Relaxed structures: HfSSe on In2Se3-tet

In the stack, the two sheets are strained by up to about 3% to share a cell.

The stack (Hf9In14S9Se30), relaxed in r2SCAN+rVV10:
62
Lattice="10.8706 0 0 -5.4353 9.4142 0 0 0 27.1983" pbc="T T F"
Se 0 0 7.039
Se 6.989 1.345 7.038
Se 3.105 2.689 7.038
Se -0.776 4.034 7.038
Se 6.212 5.38 7.037
Se 2.329 6.725 7.038
Se -1.553 8.069 7.039
In 2.329 0.448 8.322
In 9.317 1.793 8.322
In 5.435 3.138 8.322
In 1.553 4.483 8.322
In -2.33 5.827 8.322
In 4.659 7.172 8.322
In 0.777 8.518 8.322
Se 4.66 0.899 9.988
Se 0.777 2.242 9.992
Se 7.763 3.587 9.988
Se 3.883 4.93 9.987
Se -0.001 6.276 9.987
Se -3.883 7.621 9.989
Se 3.107 8.965 9.99
In 4.661 0.904 12.504
In 0.777 2.24 12.51
In 7.762 3.588 12.504
In 3.886 4.926 12.503
In -0.001 6.273 12.503
In -3.889 7.621 12.506
In 3.11 8.967 12.507
Se 0.001 0 13.715
Se 6.995 1.345 13.706
Se 3.108 2.691 13.712
Se -0.785 4.034 13.704
Se 6.209 5.381 13.713
Se 2.331 6.716 13.695
Se -1.553 8.076 13.69
Se 2.122 1.212 17.172
Se 5.738 1.215 17.18
Se 9.367 1.218 17.171
Se 7.56 4.35 17.171
Se 0.318 4.358 17.183
Se 3.934 4.359 17.17
Se -1.501 7.485 17.196
Se 2.119 7.501 17.192
Se 5.747 7.49 17.171
Hf 0.308 0.169 18.808
Hf 3.932 0.168 18.815
Hf 7.556 0.173 18.815
Hf -1.5 3.309 18.809
Hf 2.124 3.308 18.809
Hf 5.746 3.309 18.805
Hf -3.315 6.443 18.812
Hf 0.312 6.446 18.822
Hf 3.933 6.447 18.81
S 0.311 2.262 20.223
S 3.933 2.265 20.223
S 7.557 2.266 20.225
S -1.503 5.396 20.23
S 2.127 5.399 20.231
S 5.743 5.399 20.227
S -3.319 8.536 20.226
S 0.31 8.542 20.232
S 3.934 8.54 20.226
